Relaxed structures: Y3PtZn3Si2

Films of Y3PtZn3Si2 with (10-10) faces were cut to different thicknesses. Each has the bulk's composition, and bare surfaces. Indices refer to the conventional cell of the ordered crystal (P-62m). The in-plane lattice was held at the bulk's, and all atoms relaxed.

Y3PtZn3Si2 (P-62m), relaxed in r2SCAN:
{"group": "P-62m", "cell": {"a": 6.875, "c": 4.225}, "sites": [["Pt", "1a", 0, 0, 0], ["Si", "2d", "1/3", "2/3", 0.5], ["Y", "3f", 0, 0.4148, 0], ["Zn", "3g", 0, 0.7602, 0.5]]}

Y3PtZn3Si2 (P-62m), relaxed in PBEsol:
{"group": "P-62m", "cell": {"a": 6.773, "c": 4.219}, "sites": [["Pt", "1a", 0, 0, 0], ["Si", "2d", "1/3", "2/3", 0.5], ["Y", "3f", 0, 0.4162, 0], ["Zn", "3g", 0, 0.7599, 0.5]]}

Y3PtZn3Si2 (P-62m), relaxed in r2SCAN+D3(BJ)-ATM:
{"group": "P-62m", "cell": {"a": 6.838, "c": 4.219}, "sites": [["Pt", "1a", 0, 0, 0], ["Si", "2d", "1/3", "2/3", 0.5], ["Y", "3f", 0, 0.4155, 0], ["Zn", "3g", 0, 0.7599, 0.5]]}

The (10-10) surface of Y3PtZn3Si2 (P-62m), 5.9 Å film, relaxed in r2SCAN:
9
Lattice="6.8756 0 0 0 4.2244 0 0 0 17.8825" pbc="T T F"
Y 4.946 0 6.519
Si 6.788 2.112 6.926
Zn 2.529 2.112 7.593
Y 0.602 0 8.941
Pt 3.494 0 8.941
Zn 5.195 2.112 8.941
Zn 2.529 2.112 10.29
Si 6.788 2.112 10.957
Y 4.946 0 11.363

The (10-10) surface of Y3PtZn3Si2 (P-62m), 5.9 Å film, relaxed in PBEsol:
9
Lattice="6.7731 0 0 0 4.2189 0 0 0 17.8825" pbc="T T F"
Y 4.865 0 6.53
Si 6.695 2.109 6.938
Zn 2.488 2.109 7.607
Y 0.589 0 8.941
Pt 3.457 0 8.941
Zn 5.109 2.109 8.941
Zn 2.488 2.109 10.275
Si 6.695 2.109 10.944
Y 4.865 0 11.353

The (10-10) surface of Y3PtZn3Si2 (P-62m), 5.9 Å film, relaxed in r2SCAN+D3(BJ)-ATM:
9
Lattice="6.8382 0 0 0 4.2184 0 0 0 17.8825" pbc="T T F"
Y 4.915 0 6.516
Si 6.757 2.109 6.928
Zn 2.512 2.109 7.595
Y 0.596 0 8.941
Pt 3.48 0 8.941
Zn 5.166 2.109 8.941
Zn 2.512 2.109 10.288
Si 6.757 2.109 10.955
Y 4.915 0 11.366

The (10-10) surface of Y3PtZn3Si2 (P-62m), 11.7 Å film, relaxed in r2SCAN:
18
Lattice="6.8756 0 0 0 4.2244 0 0 0 23.7483" pbc="T T F"
Y 4.911 0 6.513
Si 6.777 2.112 6.9
Zn 2.496 2.112 7.663
Y 0.594 0 8.812
Pt 3.46 0 8.882
Zn 5.141 2.112 8.911
Zn 2.647 2.112 10.377
Si 0.022 2.112 10.891
Y 4.892 0 11.372
Y 1.454 0 12.377
Si 3.46 2.112 12.857
Zn 6.085 2.112 13.372
Zn 1.703 2.112 14.838
Pt 0.022 0 14.866
Y 4.031 0 14.936
Zn 5.934 2.112 16.085
Si 3.339 2.112 16.849
Y 1.473 0 17.235

The (10-10) surface of Y3PtZn3Si2 (P-62m), 11.7 Å film, relaxed in PBEsol:
18
Lattice="6.7731 0 0 0 4.2189 0 0 0 23.7483" pbc="T T F"
Y 4.817 0 6.569
Si 6.676 2.109 6.949
Zn 2.447 2.109 7.716
Y 0.575 0 8.85
Pt 3.414 0 8.936
Zn 5.061 2.109 8.951
Zn 2.619 2.109 10.401
Si 0.032 2.109 10.894
Y 4.837 0 11.394
Y 1.451 0 12.354
Si 3.418 2.109 12.854
Zn 6.005 2.109 13.348
Pt 0.028 0 14.812
Zn 1.674 2.109 14.797
Y 3.962 0 14.899
Zn 5.834 2.109 16.032
Si 3.29 2.109 16.8
Y 1.431 0 17.179

The (10-10) surface of Y3PtZn3Si2 (P-62m), 11.7 Å film, relaxed in r2SCAN+D3(BJ)-ATM:
18
Lattice="6.8382 0 0 0 4.2184 0 0 0 23.7483" pbc="T T F"
Y 4.878 0 6.524
Si 6.742 2.109 6.913
Zn 2.479 2.109 7.679
Y 0.586 0 8.825
Pt 3.444 0 8.899
Zn 5.113 2.109 8.925
Zn 2.634 2.109 10.385
Si 0.024 2.109 10.893
Y 4.871 0 11.379
Y 1.452 0 12.369
Si 3.443 2.109 12.855
Zn 6.053 2.109 13.363
Pt 0.025 0 14.849
Zn 1.694 2.109 14.823
Y 4.005 0 14.924
Zn 5.898 2.109 16.07
Si 3.323 2.109 16.835
Y 1.459 0 17.224

The (10-10) surface of Y3PtZn3Si2 (P-62m), 17.6 Å film, relaxed in r2SCAN:
27
Lattice="6.8756 0 0 0 4.2244 0 0 0 29.6141" pbc="T T F"
Y 4.905 0 6.468
Si 6.77 2.112 6.847
Zn 2.501 2.112 7.62
Y 0.59 0 8.763
Pt 3.456 0 8.848
Zn 5.137 2.112 8.865
Zn 2.638 2.112 10.332
Si 0.017 2.112 10.843
Y 4.897 0 11.331
Y 1.43 0 12.341
Si 3.446 2.112 12.822
Zn 6.058 2.112 13.375
Pt 0.007 0 14.807
Y 4.029 0 14.807
Zn 1.654 2.112 14.807
Zn 6.058 2.112 16.239
Si 3.446 2.112 16.792
Y 1.43 0 17.273
Y 4.897 0 18.283
Si 0.017 2.112 18.771
Zn 2.638 2.112 19.282
Zn 5.137 2.112 20.749
Pt 3.456 0 20.767
Y 0.59 0 20.851
Zn 2.501 2.112 21.994
Si 6.77 2.112 22.767
Y 4.905 0 23.146

The (10-10) surface of Y3PtZn3Si2 (P-62m), 17.6 Å film, relaxed in PBEsol:
27
Lattice="6.7731 0 0 0 4.2189 0 0 0 29.6141" pbc="T T F"
Y 4.809 0 6.572
Si 6.667 2.109 6.946
Zn 2.447 2.109 7.72
Y 0.569 0 8.85
Pt 3.408 0 8.944
Zn 5.052 2.109 8.954
Zn 2.604 2.109 10.4
Si 0.024 2.109 10.9
Y 4.837 0 11.397
Y 1.421 0 12.367
Si 3.403 2.109 12.854
Zn 5.977 2.109 13.397
Pt 0.014 0 14.807
Y 3.964 0 14.807
Zn 1.637 2.109 14.807
Zn 5.977 2.109 16.217
Si 3.403 2.109 16.76
Y 1.421 0 17.247
Y 4.837 0 18.217
Si 0.024 2.109 18.714
Zn 2.604 2.109 19.214
Pt 3.408 0 20.67
Zn 5.052 2.109 20.66
Y 0.569 0 20.764
Zn 2.447 2.109 21.894
Si 6.667 2.109 22.668
Y 4.809 0 23.042

The (10-10) surface of Y3PtZn3Si2 (P-62m), 17.6 Å film, relaxed in r2SCAN+D3(BJ)-ATM:
27
Lattice="6.8382 0 0 0 4.2184 0 0 0 29.6141" pbc="T T F"
Y 4.871 0 6.496
Si 6.735 2.109 6.878
Zn 2.483 2.109 7.651
Y 0.581 0 8.792
Pt 3.439 0 8.881
Zn 5.109 2.109 8.896
Zn 2.623 2.109 10.357
Si 0.02 2.109 10.863
Y 4.875 0 11.355
Y 1.427 0 12.35
Si 3.43 2.109 12.833
Zn 6.027 2.109 13.382
Pt 0.007 0 14.807
Y 4.004 0 14.807
Zn 1.647 2.109 14.807
Zn 6.027 2.109 16.233
Si 3.43 2.109 16.781
Y 1.427 0 17.264
Y 4.875 0 18.259
Si 0.02 2.109 18.751
Zn 2.623 2.109 19.257
Pt 3.439 0 20.733
Zn 5.109 2.109 20.718
Y 0.581 0 20.822
Zn 2.483 2.109 21.963
Si 6.735 2.109 22.736
Y 4.871 0 23.118
